Relaxed surfaces of LaAs3Li6 (R3m)

Miller indices refer to the conventional cell with roughly a = 4.3 Å, c = 33.6 Å. A slab's termination, or an adsorbate's site, needn't be the most stable one. Unless it was free, the lattice is the bulk crystal's, which may come from another functional.

A (0001) slab (3 As, 1 La and 6 Li atoms), relaxed in r2SCAN with the first 3 atoms held:
10
Lattice="4.3795 0 0 -2.1898 3.7928 0 0 0 25.4833" pbc="T T F"
As 0 0 12.513
Li 2.19 1.264 12.773
Li 0 2.529 13.813
Li 0 0 7.966
As 2.19 1.264 8.819
La 0 2.529 10.363
Li 0 0 15.099
Li 2.19 1.264 16.383
As 0 2.529 16.464
Li 0 0 17.586

A (11-20) slab (15 As, 5 La and 30 Li atoms), relaxed in r2SCAN:
50
Lattice="7.5856 0 0 2.5285 11.3393 0 0 0 24.399" pbc="T T F"
Li 3.788 0.397 6.684
As 5.038 9.85 7.74
As 5.302 2.014 7.815
Li 7.608 3.484 7.839
Li 5.249 4.596 7.826
Li 2.208 6.179 7.818
As 7.392 6 7.941
Li 5.139 7.322 7.989
Li 7.379 8.615 8.048
La 0.033 0.068 8.055
Li 3.508 3.291 9.418
As 3.666 5.908 9.889
La 3.791 0.02 10.009
As 1.227 2.047 10.017
Li 6.266 2.472 10.038
Li 1.144 4.715 10.039
Li 3.772 8.732 9.997
As 8.86 9.703 9.98
Li 6.191 5.921 10.081
Li 8.679 7.183 10.054
As 5.078 1.981 12.2
Li 2.592 2.488 12.2
Li 7.543 3.325 12.2
Li 4.891 4.555 12.2
As 7.504 5.918 12.2
Li 2.455 6.088 12.2
Li 5.056 7.21 12.2
Li 7.536 8.721 12.2
As 5.063 9.723 12.2
La 2.525 11.308 12.2
Li 6.191 5.921 14.318
Li 8.679 7.183 14.345
La 3.791 0.02 14.39
As 1.227 2.047 14.382
Li 6.266 2.472 14.361
Li 1.144 4.715 14.36
Li 3.772 8.732 14.402
As 8.86 9.703 14.419
As 3.666 5.908 14.51
Li 3.508 3.291 14.981
La 0.033 0.068 16.344
Li 5.139 7.322 16.41
Li 7.379 8.615 16.351
As 7.392 6 16.459
As 5.302 2.014 16.584
Li 7.608 3.484 16.56
Li 5.249 4.596 16.573
Li 2.208 6.179 16.581
As 5.038 9.85 16.659
Li 3.788 0.397 17.715

A (0001) slab (3 As, 1 La and 6 Li atoms), relaxed in r2SCAN with the first 3 atoms held:
10
Lattice="4.3795 0 0 -2.1898 3.7928 0 0 0 25.6449" pbc="T T F"
Li 0 2.529 11.832
As 0 0 12.852
La 2.19 1.264 14.401
Li 0 0 7.889
As 0 2.529 9.054
Li 2.19 1.264 9.151
Li 0 0 10.322
As 0 2.529 16.642
Li 0 0 16.72
Li 2.19 1.264 17.717

A (01-12) slab (9 As, 3 La and 18 Li atoms), relaxed in r2SCAN with the first 11 atoms held:
30
Lattice="4.3795 0 0 0 11.6178 0 0 0 27.5529" pbc="T T F"
Li 0 6.798 11.678
Li 2.19 3.91 12.329
As 0 11.378 12.699
Li 0 2.331 13.273
La 2.19 9.03 13.471
Li 0 4.787 13.82
Li 2.19 0.754 14.216
As 0 7.243 14.368
As 2.19 3.273 14.778
Li 0 11.082 15.224
Li 2.19 5.972 15.38
Li 0 1.24 7.941
As 2.19 0.564 9.045
Li 2.19 3.047 9.749
La 0 9.975 9.906
Li 2.19 5.67 10.234
Li 0 1.586 10.575
As 2.19 8.146 10.613
As 0 4.123 10.944
Li 2.19 0.344 11.575
Li 0 3.1 16.015
As 2.19 10.556 16.398
Li 2.19 1.526 16.952
La 0 8.148 17.16
Li 2.19 3.998 17.487
Li 0 0.047 17.83
As 2.19 6.437 18.067
As 0 2.494 18.424
Li 0 5.152 18.787
Li 2.19 2.32 19.64

A (01-15) slab (12 As, 4 La and 24 Li atoms), relaxed in r2SCAN with the first 15 atoms held:
40
Lattice="4.3795 0 0 2.1898 12.9823 0 0 0 28.4367" pbc="T T F"
Li 4.38 5.023 11.903
As 2.19 3.298 12.389
As 4.38 11.659 12.708
La 2.19 9.189 12.778
As 4.38 7.22 13.128
Li 4.38 2.76 13.537
Li 2.19 5.714 13.736
Li 2.19 0.978 13.991
Li 2.19 12.179 14.446
Li 4.38 10.656 15.044
Li 2.19 3.176 15.216
As 4.38 1.452 15.702
As 2.19 9.813 16.021
La 4.38 7.342 16.091
As 2.19 5.374 16.441
Li 4.38 3.096 8.181
Li 2.19 1.085 8.283
Li 2.19 6.568 8.595
As 4.38 5.222 9.223
As 4.38 0.584 9.291
La 4.38 11.01 9.671
As 2.19 9.119 9.757
Li 2.19 4.538 10.187
Li 4.38 7.532 10.403
Li 4.38 2.882 10.772
Li 2.19 1.152 11.046
Li 2.19 12.645 11.773
Li 2.19 0.775 16.803
Li 4.38 3.965 17.071
Li 2.19 12.03 17.49
Li 4.38 10.251 17.654
Li 4.38 1.552 18.283
Li 2.19 8.788 18.428
As 4.38 12.547 19.089
As 4.38 7.923 19.185
La 2.19 5.565 19.402
As 4.38 3.532 19.78
Li 2.19 2.208 20.014
Li 4.38 10.21 20.256
Li 2.19 12.944 20.299
